Relaxed structures: I41/amd Sn(101) on Fm-3m Cu(111)

4 cells of Sn(101) on 14 of Cu(111), with [10-1] along [2-31]; the film is strained by +0.4% and −0.9% in the plane and +0.3% along its normal. The learned potential PET-MAD placed the film on the substrate, for up to three pairs of terminations. DFT then relaxed up to 6 Å on each side of the interface, with the rest of the substrate held and the rest of the film rigid, and the same atoms of each slab alone.

The interface (Cu84Sn40), relaxed in r2SCAN+rVV10:
124
Lattice="-1.262 6.5574 0 -11.3577 -2.1858 0 0 0 38.4" pbc="T T F"
Cu -10.095 -1.462 7.21
Cu -11.357 0.724 7.21
Cu -8.833 0.724 7.21
Cu -6.309 0.724 7.21
Cu -3.785 0.724 7.21
Cu -1.261 0.724 7.21
Cu -10.095 2.909 7.21
Cu -7.571 2.909 7.21
Cu -5.047 2.909 7.21
Cu -2.523 2.909 7.21
Cu -8.833 5.095 7.21
Cu -6.309 5.095 7.21
Cu -3.785 5.095 7.21
Cu -1.261 5.095 7.21
Cu -11.358 -0.734 9.238
Cu -8.834 -0.734 9.238
Cu -6.31 -0.734 9.238
Cu -10.096 1.452 9.238
Cu -7.572 1.452 9.238
Cu -5.048 1.452 9.238
Cu -2.524 1.452 9.238
Cu -11.358 3.638 9.238
Cu -8.834 3.638 9.238
Cu -6.31 3.638 9.238
Cu -3.786 3.638 9.238
Cu -1.262 3.638 9.238
Cu -5.048 5.824 9.238
Cu -2.524 5.824 9.238
Cu -11.353 -2.184 11.27
Cu -10.091 0.002 11.27
Cu -7.567 0.002 11.27
Cu -5.043 0.002 11.27
Cu -2.519 0.002 11.27
Cu -11.353 2.188 11.27
Cu -8.829 2.188 11.27
Cu -6.305 2.188 11.27
Cu -3.781 2.188 11.27
Cu -1.257 2.188 11.27
Cu -10.091 4.374 11.27
Cu -7.567 4.374 11.27
Cu -5.043 4.374 11.27
Cu -2.519 4.374 11.27
Cu -7.573 -1.453 13.325
Cu -10.099 -1.448 13.327
Cu -11.36 0.727 13.327
Cu -8.834 0.732 13.319
Cu -6.304 0.728 13.324
Cu -3.782 0.73 13.332
Cu -1.26 0.733 13.341
Cu -10.093 2.92 13.323
Cu -7.57 2.921 13.329
Cu -5.048 2.914 13.335
Cu -2.529 2.913 13.329
Cu -6.309 5.103 13.325
Cu -3.783 5.095 13.328
Cu -1.261 5.1 13.323
Cu -11.356 -0.72 15.405
Cu -8.831 -0.724 15.375
Cu -6.313 -0.734 15.375
Cu -5.037 1.446 15.376
Cu -10.095 1.464 15.361
Cu -7.566 1.455 15.358
Cu -2.521 1.452 15.398
Cu -11.359 3.648 15.361
Cu -8.829 3.645 15.377
Cu -6.301 3.65 15.392
Cu -3.788 3.631 15.4
Cu -1.262 3.634 15.369
Cu -5.036 5.818 15.375
Cu -2.514 5.825 15.37
Cu -10.068 0.035 17.443
Cu -7.566 -0.014 17.441
Cu -5.046 -0.036 17.393
Cu -2.518 -0.002 17.43
Cu -0.006 0.026 17.426
Cu -11.364 2.18 17.404
Cu -8.828 2.191 17.393
Cu -6.318 2.185 17.394
Cu -10.113 4.377 17.409
Cu -2.501 4.351 17.404
Cu -3.808 2.146 17.473
Cu -1.281 2.18 17.477
Cu -7.565 4.362 17.46
Cu -5.041 4.35 17.488
Sn -5.53 1.168 19.697
Sn -8.982 3.745 19.714
Sn -3.459 5.091 19.697
Sn -11.234 -0.295 19.792
Sn -8.524 0.871 19.789
Sn -11.883 3.376 19.768
Sn -2.757 2.195 19.947
Sn -6.327 4.839 19.891
Sn -8.114 -0.995 22.182
Sn -2.451 0.111 22.245
Sn -5.925 2.832 22.212
Sn -11.556 1.733 22.266
Sn -11.025 -1.169 22.986
Sn -5.356 -0.078 22.998
Sn -8.809 2.667 23.018
Sn -3.137 3.75 22.963
Sn -8.393 0.47 25.059
Sn -2.715 1.562 25.059
Sn -11.864 3.202 25.059
Sn -6.185 4.295 25.059
Sn -11.309 0.313 25.783
Sn -5.63 1.406 25.783
Sn -9.101 4.138 25.783
Sn -3.422 5.231 25.783
Sn -10.89 -1.868 27.873
Sn -5.211 -0.775 27.873
Sn -8.682 1.957 27.873
Sn -3.003 3.05 27.873
Sn -8.125 -0.93 28.601
Sn -2.446 0.163 28.601
Sn -11.595 1.802 28.601
Sn -5.916 2.895 28.601
Sn -11.152 -0.476 30.609
Sn -5.473 0.617 30.609
Sn -8.944 3.349 30.609
Sn -3.265 4.442 30.609
Sn -8.401 0.516 31.285
Sn -2.722 1.609 31.285
Sn -11.872 3.249 31.285
Sn -6.193 4.342 31.285

The strained slab of I41/amd Sn(101) alone (Sn40), relaxed in r2SCAN+rVV10:
40
Lattice="-1.262 6.5574 0 -11.3577 -2.1858 0 0 0 25.6" pbc="T T F"
Sn -5.608 1.277 7.249
Sn -11.283 0.16 7.283
Sn -9.069 3.952 7.311
Sn -3.389 5.045 7.311
Sn -8.521 1.096 7.654
Sn -2.837 2.19 7.654
Sn -11.996 3.865 7.663
Sn -6.319 4.97 7.654
Sn -8.138 -0.893 9.827
Sn -2.459 0.2 9.827
Sn -11.612 1.853 9.814
Sn -5.934 2.95 9.799
Sn -11.043 -1.099 10.349
Sn -5.366 0.001 10.342
Sn -8.83 2.706 10.361
Sn -3.154 3.799 10.361
Sn -8.435 0.623 12.539
Sn -2.756 1.716 12.539
Sn -11.906 3.355 12.539
Sn -6.227 4.448 12.539
Sn -11.351 0.467 13.262
Sn -5.672 1.56 13.262
Sn -9.143 4.292 13.262
Sn -3.464 5.385 13.262
Sn -10.932 -1.714 15.352
Sn -5.253 -0.621 15.352
Sn -8.724 2.111 15.352
Sn -3.045 3.204 15.352
Sn -8.166 -0.776 16.08
Sn -2.488 0.317 16.08
Sn -11.637 1.956 16.08
Sn -5.958 3.049 16.08
Sn -11.194 -0.322 18.088
Sn -5.515 0.771 18.088
Sn -8.985 3.503 18.088
Sn -3.306 4.596 18.088
Sn -8.443 0.67 18.765
Sn -2.764 1.763 18.765
Sn -11.913 3.402 18.765
Sn -6.235 4.495 18.765
